Relaxed structures from a DFT study of Cd on Al's site at the intrinsic stacking fault on (111) in AlSb (F-43m)

They can include metastable forms, forms that only their symmetry keeps from distorting, and reference structures, such as a clean host or a free molecule. Many lattices were held, and may come from another functional. Learned potentials proposed many of the starting structures, and made any amorphous part.

A periodic cell with the fault and a point defect at one site (95 Al, 1 Cd and 96 Sb atoms, charge -1), relaxed in r2SCAN:
192
Lattice="13.1117 -7.5701 0 0 15.1401 0 0 0 28.5801" pbc="T T T"
Sb 6.554 -3.784 2.657
Sb 10.929 -3.786 2.664
Sb 0 0 2.662
Sb 4.37 0 2.662
Sb 8.74 0.001 2.656
Sb 2.185 3.785 2.661
Sb 6.553 3.784 2.664
Sb 10.928 3.786 2.656
Sb 0 7.569 2.657
Sb 4.371 7.569 2.656
Sb 8.742 7.571 2.656
Sb 2.185 11.358 2.664
Al 8.739 -5.045 3.55
Al 2.185 -1.259 3.562
Al 6.556 -1.261 3.554
Al 10.924 -1.261 3.55
Al 0.002 2.522 3.562
Al 4.368 2.522 3.561
Al 8.743 2.525 3.55
Al 2.186 6.309 3.554
Al 6.558 6.31 3.55
Al 10.926 6.308 3.554
Al 0 10.091 3.55
Al 4.37 10.091 3.55
Sb 8.737 -5.043 6.221
Sb 2.185 -1.257 6.234
Sb 6.554 -1.261 6.227
Sb 10.922 -1.26 6.221
Sb 0.004 2.521 6.234
Sb 4.366 2.521 6.234
Sb 8.745 2.527 6.221
Sb 2.185 6.307 6.227
Sb 6.56 6.31 6.221
Sb 10.927 6.309 6.227
Sb 0.001 10.089 6.221
Sb 4.369 10.089 6.221
Al 10.921 -6.304 7.117
Al 8.739 -2.522 7.123
Al 13.105 -2.521 7.117
Al 6.561 1.266 7.117
Al 10.926 1.262 7.119
Al 4.377 5.049 7.117
Al 8.743 5.048 7.123
Al 2.185 8.83 7.123
Al 6.556 8.832 7.119
Al 0.001 12.61 7.117
Al 4.369 12.61 7.117
Al 2.185 1.262 7.156
Sb 10.92 -6.305 9.783
Sb 8.742 -2.524 9.796
Sb 13.106 -2.519 9.782
Sb 2.185 1.262 9.825
Sb 6.562 1.265 9.782
Sb 10.926 1.262 9.789
Sb 8.74 5.046 9.796
Sb 4.376 5.051 9.782
Sb 2.185 8.833 9.796
Sb 6.556 8.832 9.789
Sb -0.001 12.61 9.783
Sb 4.371 12.61 9.782
Al 10.929 -3.786 10.697
Al 4.392 -0.012 10.695
Al 8.743 0.002 10.693
Al 13.11 0.001 10.694
Al 2.185 3.809 10.695
Al 6.554 3.784 10.698
Al 10.927 3.783 10.694
Al 4.373 7.571 10.693
Al 8.74 7.572 10.693
Al 13.091 7.558 10.696
Al 2.185 11.358 10.697
Al 6.555 11.353 10.694
Sb 4.452 -0.048 13.343
Sb 2.185 3.878 13.344
Sb 13.033 7.524 13.344
Sb 10.942 -3.795 13.384
Sb 8.768 -0.008 13.378
Sb 13.105 0.026 13.379
Sb 6.539 3.775 13.384
Sb 10.906 3.766 13.378
Sb 4.377 7.597 13.378
Sb 8.715 7.562 13.378
Sb 6.576 11.336 13.379
Sb 2.185 11.374 13.384
Al 4.401 -2.523 14.258
Al 8.754 -2.531 14.267
Al 6.57 1.234 14.258
Cd 2.188 1.262 14.289
Al 10.926 1.262 14.279
Al 8.727 5.038 14.267
Al 13.08 5.048 14.258
Al 0.016 5.072 14.258
Al 4.353 5.072 14.258
Al 2.185 8.847 14.267
Al 6.556 8.831 14.279
Al 10.912 8.804 14.258
Sb 10.936 -6.315 16.955
Sb 4.372 -2.513 16.956
Sb 8.743 -2.524 16.96
Sb 6.547 1.255 16.956
Sb 10.926 1.262 16.969
Sb 0.01 5.042 16.956
Sb 4.361 5.042 16.956
Sb 8.739 5.046 16.96
Sb 2.185 8.833 16.96
Sb 6.556 8.831 16.969
Sb -0.001 12.628 16.955
Sb 2.186 1.262 17.072
Al 10.933 -3.789 17.842
Al 6.55 3.781 17.842
Al 2.185 11.362 17.842
Al 6.55 -3.78 17.851
Al 0.01 0.005 17.886
Al 4.361 0.005 17.886
Al 8.733 0.002 17.851
Al 2.186 3.774 17.886
Al 10.932 3.791 17.851
Al 0.002 7.562 17.851
Al 4.369 7.562 17.851
Al 8.749 7.572 17.851
Sb 6.559 -3.784 20.533
Sb 10.93 -3.787 20.525
Sb 8.742 -0.004 20.533
Sb 6.552 3.783 20.526
Sb 10.923 3.786 20.533
Sb 0.002 7.572 20.533
Sb 4.368 7.572 20.533
Sb 8.74 7.566 20.532
Sb 2.185 11.359 20.525
Sb 4.387 -0.01 20.561
Sb 2.185 3.804 20.561
Sb 13.095 7.56 20.561
Al 8.745 -5.049 21.418
Al 2.185 -1.26 21.427
Al 6.566 -1.268 21.443
Al 10.93 -1.264 21.418
Al 0.002 2.522 21.427
Al 4.369 2.522 21.427
Al 8.738 2.522 21.418
Al 2.185 6.32 21.443
Al 6.553 6.306 21.418
Al 10.917 6.303 21.443
Al 0 10.097 21.418
Al 4.37 10.097 21.418
Sb 8.743 -5.048 24.099
Sb 6.564 -1.266 24.118
Sb 10.928 -1.263 24.099
Sb -0.001 2.524 24.107
Sb 4.372 2.524 24.107
Sb 8.739 2.522 24.099
Sb 2.185 6.317 24.118
Sb 6.554 6.307 24.099
Sb 10.919 6.304 24.118
Sb 0 10.095 24.099
Sb 4.371 10.095 24.099
Sb 2.185 13.877 24.107
Al 10.926 -6.309 24.997
Al 4.371 -2.524 24.997
Al 8.749 -2.528 25.001
Al 2.186 1.262 24.995
Al 6.557 1.261 24.997
Al 10.927 1.262 24.99
Al 0 5.047 24.997
Al 4.371 5.047 24.997
Al 8.734 5.043 25.001
Al 2.186 8.84 25.001
Al 6.556 8.832 24.99
Al 0 12.617 24.997
Sb 10.927 -6.308 27.674
Sb 4.37 -2.523 27.674
Sb 8.745 -2.526 27.676
Sb 2.185 1.262 27.673
Sb 6.556 1.262 27.674
Sb 10.927 1.262 27.668
Sb 0 5.046 27.674
Sb 4.371 5.046 27.674
Sb 8.737 5.044 27.676
Sb 2.185 8.837 27.676
Sb 6.556 8.832 27.668
Sb 0 12.617 27.674
Al 6.556 -3.785 28.563
Al 10.929 -3.787 28.571
Al 0 0 28.567
Al 4.371 0 28.567
Al 8.742 0 28.563
Al 2.185 3.785 28.567
Al 6.553 3.784 28.571
Al 10.926 3.785 28.563
Al 0 7.571 28.563
Al 4.371 7.571 28.563
Al 8.741 7.57 28.563
Al 2.186 11.358 28.571

A periodic cell with the fault and a point defect at one site (95 Al, 1 Cd and 96 Sb atoms, charge -1), relaxed in r2SCAN:
192
Lattice="13.1117 -7.5701 0 0 15.1401 0 0 0 28.5801" pbc="T T T"
Sb 6.546 -3.779 2.65
Sb 6.568 3.791 2.65
Sb 0.001 7.557 2.65
Sb 10.929 -3.789 2.659
Sb 0.001 -0.001 2.666
Sb 4.368 0 2.659
Sb 8.742 -0.001 2.664
Sb 2.185 3.781 2.659
Sb 10.93 3.787 2.659
Sb 4.372 7.57 2.664
Sb 8.745 7.57 2.659
Sb 2.184 11.357 2.659
Al 8.73 -5.04 3.537
Al 4.384 2.53 3.537
Al 0.001 10.079 3.537
Al 2.186 -1.262 3.568
Al 6.553 -1.259 3.557
Al 10.927 -1.267 3.557
Al 0.001 2.522 3.569
Al 8.747 2.525 3.557
Al 2.187 6.303 3.557
Al 6.561 6.311 3.557
Al 10.929 6.309 3.568
Al 4.367 10.095 3.557
Sb 8.726 -5.038 6.2
Sb 2.178 -1.257 6.238
Sb 6.55 -1.258 6.229
Sb 10.927 -1.27 6.229
Sb 0.001 2.514 6.239
Sb 4.387 2.532 6.2
Sb 8.749 2.527 6.229
Sb 2.187 6.3 6.229
Sb 6.564 6.312 6.229
Sb 10.936 6.313 6.238
Sb 0.001 10.075 6.2
Sb 4.365 10.097 6.229
Al 10.899 -6.292 7.123
Al 4.363 -2.518 7.129
Al 8.734 -2.524 7.118
Al 2.215 1.278 7.123
Al 6.561 1.268 7.118
Al 10.932 1.254 7.118
Al 0.001 5.036 7.129
Al 4.38 5.046 7.118
Al 8.751 5.052 7.129
Al 2.182 8.825 7.118
Al 6.553 8.838 7.118
Al 0.001 12.584 7.123
Sb 10.848 -6.263 9.761
Sb 4.355 -2.514 9.803
Sb 8.721 -2.508 9.793
Sb 10.924 1.236 9.792
Sb 2.265 1.308 9.761
Sb 6.581 1.272 9.793
Sb 0.001 5.028 9.803
Sb 4.392 5.063 9.793
Sb 8.758 5.056 9.803
Sb 2.189 8.806 9.793
Sb 6.532 8.841 9.792
Sb 0 12.525 9.761
Al 6.542 -3.777 10.683
Al 10.896 -3.786 10.673
Cd 0.002 0 10.685
Al 4.386 0.027 10.673
Al 8.742 0 10.684
Al 2.217 3.784 10.673
Al 6.571 3.793 10.684
Al 10.944 3.759 10.673
Al 0.001 7.553 10.683
Al 4.371 7.57 10.684
Al 8.728 7.597 10.673
Al 2.17 11.329 10.673
Sb 6.555 -3.784 13.376
Sb 10.926 -3.797 13.371
Sb 4.36 0.006 13.371
Sb 8.741 0 13.376
Sb 2.185 3.773 13.371
Sb 6.557 3.786 13.376
Sb 10.936 3.791 13.371
Sb 0 7.569 13.376
Sb 4.37 7.57 13.376
Sb 8.751 7.576 13.371
Sb 2.175 11.361 13.371
Sb -0.001 0 13.472
Al 10.938 -6.316 14.305
Al 4.364 -2.52 14.264
Al 8.748 -2.527 14.268
Al 2.172 1.254 14.305
Al 6.549 1.257 14.268
Al 10.926 1.27 14.268
Al 0 5.04 14.264
Al 4.363 5.043 14.268
Al 8.747 5.05 14.264
Al 2.185 8.84 14.268
Al 6.562 8.827 14.268
Al 0 12.631 14.305
Sb 10.913 -6.3 16.992
Sb 4.367 -2.521 16.96
Sb 8.74 -2.523 16.962
Sb 2.198 1.27 16.992
Sb 6.557 1.263 16.962
Sb 10.926 1.261 16.962
Sb 0 5.043 16.96
Sb 4.372 5.048 16.962
Sb 8.745 5.049 16.96
Sb 2.185 8.831 16.962
Sb 6.555 8.833 16.962
Sb 0 12.602 16.992
Al 6.553 -3.783 17.853
Al 10.924 -3.779 17.867
Al 0 0 17.852
Al 4.377 0 17.867
Al 8.741 0 17.853
Al 2.188 3.791 17.867
Al 6.559 3.787 17.853
Al 10.923 3.78 17.867
Al 0 7.567 17.853
Al 4.371 7.57 17.853
Al 8.735 7.57 17.867
Al 2.189 11.35 17.867
Sb 6.556 -3.785 20.533
Sb 10.926 -3.78 20.543
Sb -0.001 0 20.532
Sb 4.374 -0.003 20.543
Sb 8.741 0 20.533
Sb 2.184 3.79 20.543
Sb 6.555 3.785 20.533
Sb 10.921 3.783 20.543
Sb -0.001 7.571 20.533
Sb 4.37 7.57 20.533
Sb 8.736 7.567 20.543
Sb 2.189 11.353 20.543
Al 8.741 -5.047 21.428
Al 2.184 -1.261 21.427
Al 6.559 -1.264 21.43
Al 10.926 -1.257 21.43
Al 0 2.522 21.427
Al 4.37 2.523 21.428
Al 8.737 2.521 21.43
Al 2.185 6.313 21.43
Al 6.552 6.306 21.43
Al 10.927 6.309 21.427
Al 0 10.094 21.428
Al 4.374 10.091 21.43
Sb 8.741 -5.047 24.106
Sb 2.184 -1.261 24.103
Sb 6.558 -1.263 24.106
Sb 10.926 -1.259 24.106
Sb 0 2.522 24.103
Sb 4.371 2.523 24.106
Sb 8.739 2.522 24.106
Sb 2.185 6.311 24.106
Sb 6.553 6.307 24.106
Sb 10.927 6.309 24.103
Sb 0 10.093 24.106
Sb 4.373 10.092 24.106
Al 10.927 -6.309 24.998
Al 4.37 -2.523 24.993
Al 8.743 -2.524 25
Al 2.185 1.261 24.999
Al 6.555 1.26 25
Al 10.926 1.263 25
Al 0 5.046 24.993
Al 4.369 5.046 25
Al 8.742 5.047 24.993
Al 2.186 8.833 25
Al 6.557 8.83 25
Al 0 12.617 24.998
Sb 10.928 -6.309 27.673
Sb 4.368 -2.522 27.666
Sb 8.742 -2.524 27.675
Sb 2.185 1.261 27.673
Sb 6.556 1.261 27.675
Sb 10.927 1.262 27.675
Sb 0 5.043 27.666
Sb 4.371 5.046 27.675
Sb 8.745 5.048 27.666
Sb 2.186 8.832 27.675
Sb 6.557 8.831 27.675
Sb 0.001 12.617 27.673
Al 6.552 -3.783 28.56
Al 10.928 -3.786 28.568
Al 0.001 0 28.573
Al 4.37 -0.001 28.568
Al 8.742 0 28.57
Al 2.185 3.784 28.568
Al 6.562 3.788 28.56
Al 10.927 3.786 28.568
Al 0.001 7.564 28.56
Al 4.371 7.57 28.57
Al 8.743 7.569 28.568
Al 2.186 11.356 28.567

A periodic cell with the fault and a point defect at one site (95 Al, 1 Cd and 96 Sb atoms, charge -1), relaxed in r2SCAN:
192
Lattice="13.1117 -7.5701 0 0 15.1401 0 0 0 28.5801" pbc="T T T"
Sb 6.56 -3.788 2.664
Sb 10.927 -3.786 2.662
Sb 0 0 2.659
Sb 4.371 0 2.662
Sb 8.741 0 2.654
Sb 2.186 3.784 2.662
Sb 6.552 3.782 2.664
Sb 10.927 3.785 2.662
Sb 0 7.575 2.664
Sb 4.371 7.57 2.654
Sb 8.742 7.57 2.662
Sb 2.185 11.355 2.662
Al 6.557 -1.262 3.55
Al 10.926 -1.261 3.55
Al 8.741 2.522 3.55
Al 2.187 6.309 3.55
Al 6.555 6.308 3.55
Al 4.371 10.092 3.55
Al 8.744 -5.048 3.559
Al 2.185 -1.262 3.554
Al 0 2.522 3.554
Al 4.368 2.522 3.559
Al 10.927 6.309 3.554
Al 0 10.096 3.559
Sb 8.744 -5.048 6.232
Sb 2.185 -1.261 6.229
Sb 6.557 -1.261 6.224
Sb 10.926 -1.262 6.224
Sb 0 2.522 6.229
Sb 4.368 2.522 6.233
Sb 8.742 2.522 6.224
Sb 2.187 6.308 6.224
Sb 6.556 6.309 6.224
Sb 10.928 6.309 6.229
Sb 0 10.096 6.233
Sb 4.37 10.092 6.224
Al 10.929 -6.31 7.13
Al 4.372 -2.524 7.116
Al 8.74 -2.523 7.119
Al 2.184 1.26 7.13
Al 6.558 1.262 7.119
Al 10.927 1.26 7.119
Al 0 5.048 7.116
Al 4.373 5.047 7.119
Al 8.741 5.046 7.116
Al 2.186 8.83 7.119
Al 6.555 8.833 7.119
Al 0.001 12.619 7.13
Sb 10.93 -6.311 9.802
Sb 4.373 -2.525 9.786
Sb 8.739 -2.522 9.79
Sb 2.182 1.259 9.802
Sb 6.559 1.263 9.79
Sb 10.927 1.259 9.79
Sb 0 5.049 9.786
Sb 4.373 5.048 9.79
Sb 8.739 5.045 9.786
Sb 2.185 8.829 9.79
Sb 6.554 8.833 9.79
Sb 0 12.621 9.802
Al 6.556 -3.785 10.697
Al 10.927 -3.78 10.689
Al 0 0 10.727
Al 4.376 -0.002 10.689
Al 8.742 0 10.694
Al 2.186 3.79 10.689
Al 6.557 3.785 10.697
Al 10.923 3.782 10.689
Al 0.001 7.569 10.697
Al 4.371 7.57 10.694
Al 8.737 7.568 10.688
Al 2.19 11.352 10.689
Sb 6.556 -3.785 13.38
Sb 10.926 -3.778 13.366
Sb 0 0 13.409
Sb 4.377 -0.004 13.366
Sb 8.741 0 13.376
Sb 2.186 3.792 13.366
Sb 6.556 3.785 13.38
Sb 10.92 3.781 13.366
Sb 0 7.57 13.38
Sb 4.371 7.57 13.376
Sb 8.734 7.566 13.366
Sb 2.192 11.351 13.366
Al 10.905 -6.297 14.282
Al 4.369 -2.523 14.283
Al 8.742 -2.522 14.282
Al 2.206 1.273 14.282
Al 6.557 1.26 14.282
Al 10.925 1.261 14.282
Al 0 5.044 14.283
Al 4.369 5.048 14.282
Al 8.743 5.047 14.283
Al 2.187 8.831 14.282
Al 6.555 8.83 14.282
Al 0 12.592 14.282
Sb 10.847 -6.263 16.931
Sb 2.264 1.307 16.932
Sb 0 12.526 16.931
Sb 4.357 -2.515 16.969
Sb 8.723 -2.506 16.967
Sb 10.921 1.236 16.967
Sb 6.581 1.27 16.967
Sb 0.001 5.029 16.969
Sb 4.39 5.064 16.967
Sb 8.757 5.055 16.969
Sb 2.191 8.807 16.967
Sb 6.531 8.839 16.967
Al 6.543 -3.777 17.849
Al 10.9 -3.786 17.84
Al 4.384 0.025 17.84
Al 2.214 3.784 17.84
Al 6.57 3.793 17.849
Al 10.942 3.761 17.84
Al 0 7.554 17.849
Al 8.728 7.595 17.84
Al 2.171 11.332 17.84
Cd 13.11 -7.57 17.873
Al 8.742 0 17.861
Al 4.371 7.57 17.861
Sb 6.555 -3.784 20.53
Sb 10.934 -3.792 20.526
Sb 4.362 -0.003 20.526
Sb 8.742 0 20.54
Sb 2.179 3.779 20.526
Sb 6.558 3.786 20.531
Sb 10.929 3.794 20.526
Sb 0.001 7.568 20.53
Sb 4.371 7.57 20.54
Sb 8.751 7.567 20.526
Sb 2.184 11.364 20.526
Sb 0 0 20.645
Al 8.745 -5.049 21.412
Al 6.548 -1.258 21.418
Al 10.928 -1.271 21.418
Al 4.367 2.521 21.412
Al 8.749 2.529 21.418
Al 2.185 6.299 21.418
Al 6.565 6.312 21.418
Al 0.001 10.098 21.412
Al 4.364 10.099 21.418
Al 2.177 -1.256 21.452
Al 0.001 2.513 21.452
Al 10.935 6.313 21.453
Sb 8.744 -5.048 24.096
Sb 2.203 -1.272 24.128
Sb 6.556 -1.264 24.101
Sb 10.929 -1.26 24.101
Sb 0 2.543 24.129
Sb 4.369 2.522 24.096
Sb 8.739 2.525 24.101
Sb 2.183 6.309 24.101
Sb 6.556 6.306 24.101
Sb 10.91 6.298 24.129
Sb 0 10.096 24.096
Sb 4.373 10.094 24.101
Al 10.928 -6.309 24.995
Al 4.381 -2.529 25.012
Al 8.744 -2.525 24.987
Al 2.185 1.261 24.994
Al 6.554 1.261 24.988
Al 10.927 1.264 24.987
Al 4.369 5.045 24.987
Al 8.732 5.041 25.012
Al 0 5.058 25.012
Al 2.186 8.834 24.988
Al 6.559 8.831 24.987
Al 0.001 12.618 24.994
Sb 10.925 -6.308 27.674
Sb 4.378 -2.528 27.687
Sb 8.743 -2.525 27.668
Sb 2.187 1.262 27.674
Sb 6.554 1.261 27.668
Sb 10.927 1.263 27.668
Sb 4.369 5.045 27.668
Sb 8.734 5.042 27.687
Sb 0 5.055 27.687
Sb 2.185 8.833 27.668
Sb 6.558 8.831 27.668
Sb 0 12.615 27.674
Al 6.563 -3.789 28.569
Al 10.927 -3.785 28.565
Al 0 0 28.562
Al 4.371 0 28.565
Al 8.742 0 28.557
Al 2.186 3.785 28.565
Al 6.549 3.781 28.569
Al 10.927 3.785 28.565
Al 0 7.578 28.569
Al 4.371 7.57 28.557
Al 8.741 7.57 28.565
Al 2.186 11.355 28.565

A periodic cell with the fault and a point defect at one site (95 Al, 1 Cd and 96 Sb atoms, charge -1), relaxed in r2SCAN:
192
Lattice="13.1117 -7.5701 0 0 15.1401 0 0 0 28.5801" pbc="T T T"
Al 0.012 0.006 0.007
Al 4.36 0.006 0.007
Al 2.186 3.772 0.007
Sb 6.559 -3.784 2.656
Sb 10.929 -3.787 2.651
Sb 4.388 -0.01 2.684
Sb 8.742 -0.003 2.656
Sb 2.186 3.803 2.684
Sb 6.555 3.783 2.651
Sb 10.925 3.786 2.656
Sb 0.003 7.571 2.656
Sb 4.37 7.571 2.656
Sb 8.742 7.567 2.656
Sb 13.096 7.56 2.684
Sb 2.186 11.357 2.651
Al 8.744 -5.048 3.542
Al 2.186 -1.261 3.55
Al 10.929 -1.263 3.542
Al 0.002 2.522 3.55
Al 4.37 2.522 3.55
Al 8.74 2.522 3.542
Al 6.555 6.307 3.542
Al 0.001 10.095 3.542
Al 4.372 10.095 3.542
Al 6.567 -1.268 3.566
Al 2.187 6.319 3.566
Al 10.918 6.302 3.566
Sb 8.743 -5.047 6.223
Sb 6.563 -1.266 6.241
Sb 10.928 -1.263 6.223
Sb -0.001 2.524 6.229
Sb 4.372 2.524 6.229
Sb 8.74 2.523 6.223
Sb 2.186 6.316 6.241
Sb 6.555 6.307 6.223
Sb 10.92 6.304 6.241
Sb 0.001 10.095 6.223
Sb 4.371 10.094 6.223
Sb 2.186 13.877 6.229
Al 10.926 -6.308 7.12
Al 4.371 -2.524 7.12
Al 8.748 -2.527 7.124
Al 2.186 1.261 7.117
Al 6.557 1.262 7.12
Al 10.927 1.262 7.112
Al 0 5.047 7.12
Al 4.372 5.047 7.12
Al 8.735 5.043 7.124
Al 2.186 8.839 7.124
Al 6.557 8.832 7.112
Al 0 12.616 7.12
Sb 10.926 -6.308 9.795
Sb 4.37 -2.524 9.796
Sb 8.744 -2.525 9.799
Sb 2.185 1.262 9.794
Sb 6.556 1.263 9.796
Sb 10.926 1.262 9.789
Sb -0.001 5.046 9.796
Sb 4.371 5.046 9.796
Sb 8.738 5.045 9.799
Sb 2.185 8.835 9.799
Sb 6.556 8.832 9.789
Sb 0.001 12.617 9.796
Al 6.556 -3.786 10.692
Al 10.928 -3.786 10.699
Al 0 0 10.694
Al 4.37 0 10.694
Al 8.742 0.001 10.691
Al 2.185 3.785 10.694
Al 6.554 3.784 10.699
Al 10.927 3.784 10.691
Al -0.001 7.571 10.692
Al 4.372 7.571 10.691
Al 8.74 7.571 10.691
Al 2.185 11.357 10.699
Sb 10.925 -3.785 13.383
Sb 0 0.001 13.38
Sb 4.369 0.001 13.379
Sb 8.741 0.003 13.376
Sb 13.108 -0.001 13.376
Sb 2.185 3.784 13.38
Sb 6.555 3.786 13.384
Sb 10.928 3.784 13.376
Sb 4.372 7.569 13.376
Sb 8.74 7.573 13.376
Sb 2.185 11.355 13.383
Sb 6.553 11.354 13.376
Al 10.926 -6.309 14.284
Al 4.37 -2.522 14.284
Al 8.736 -2.521 14.276
Al 2.184 1.262 14.288
Al 6.555 1.261 14.284
Al 10.926 1.262 14.285
Al 0 5.047 14.284
Al 4.368 5.047 14.284
Al 8.745 5.05 14.276
Al 13.11 5.048 14.284
Al 2.185 8.827 14.276
Al 6.555 8.832 14.285
Sb 10.929 -6.307 16.966
Sb 4.368 -2.521 16.966
Sb 8.73 -2.516 16.957
Sb 2.185 1.262 16.972
Sb 6.553 1.263 16.966
Sb 10.926 1.262 16.969
Sb 0 5.044 16.966
Sb 4.37 5.044 16.966
Sb 8.752 5.054 16.957
Sb 2.185 8.819 16.957
Sb 6.556 8.832 16.969
Sb 0.002 12.619 16.966
Al 10.914 -3.777 17.848
Al 6.569 3.793 17.848
Al 2.186 11.341 17.848
Al 6.552 -3.783 17.866
Al 0.001 0.001 17.877
Al 4.37 0.001 17.877
Al 8.738 0.004 17.866
Al 2.185 3.785 17.877
Al 10.931 3.787 17.866
Al -0.001 7.566 17.866
Al 4.372 7.566 17.866
Al 8.745 7.574 17.866
Sb 6.549 -3.782 20.538
Sb 10.91 -3.775 20.51
Sb 0.009 0.005 20.546
Sb 4.362 0.005 20.545
Sb 8.735 0.004 20.538
Sb 2.186 3.775 20.546
Sb 6.573 3.795 20.51
Sb 10.934 3.788 20.538
Sb 0 7.563 20.538
Sb 4.372 7.563 20.538
Sb 8.748 7.574 20.538
Sb 2.186 11.336 20.51
Al 8.737 -5.04 21.428
Al 13.084 -5.03 21.432
Al 6.547 -1.256 21.435
Al 10.919 -1.261 21.429
Al 4.399 2.539 21.431
Al 8.746 2.53 21.429
Al 2.186 6.298 21.435
Al 6.564 6.309 21.429
Al 10.936 6.314 21.435
Al 0.004 10.087 21.428
Al 4.367 10.087 21.429
Al 2.186 13.846 21.431
Sb 13.035 -5.003 24.071
Sb 6.543 -1.254 24.11
Sb 10.908 -1.247 24.104
Sb 8.766 2.532 24.104
Sb 13.109 2.498 24.104
Sb 4.451 2.569 24.07
Sb 2.186 6.291 24.11
Sb 6.577 6.324 24.104
Sb 10.942 6.317 24.109
Sb 4.375 10.068 24.104
Sb 8.719 10.102 24.103
Sb 2.186 13.788 24.07
Al 10.914 -6.284 24.975
Al 8.728 -2.516 24.987
Al 13.085 -2.525 24.975
Cd 2.189 1.261 24.993
Al 6.571 1.286 24.975
Al 10.927 1.261 24.992
Al 4.4 5.047 24.976
Al 8.756 5.055 24.987
Al 2.186 8.815 24.987
Al 6.557 8.831 24.992
Al 0.015 12.592 24.975
Al 4.357 12.593 24.975
Sb 10.937 -6.312 27.662
Sb 4.369 -2.514 27.662
Sb 8.741 -2.523 27.668
Sb 6.547 1.258 27.662
Sb 10.928 1.261 27.672
Sb 0.008 5.039 27.662
Sb 4.364 5.039 27.662
Sb 8.744 5.047 27.668
Sb 2.186 8.83 27.668
Sb 6.557 8.831 27.672
Sb 0.003 12.626 27.662
Sb 2.186 1.261 27.77
Al 10.932 -3.788 28.548
Al 6.553 3.782 28.548
Al 2.187 11.359 28.548
Al 6.549 -3.78 28.553
Al 8.734 0.004 28.552
Al 10.935 3.79 28.552
Al 0.002 7.56 28.553
Al 4.371 7.56 28.553
Al 8.751 7.574 28.553
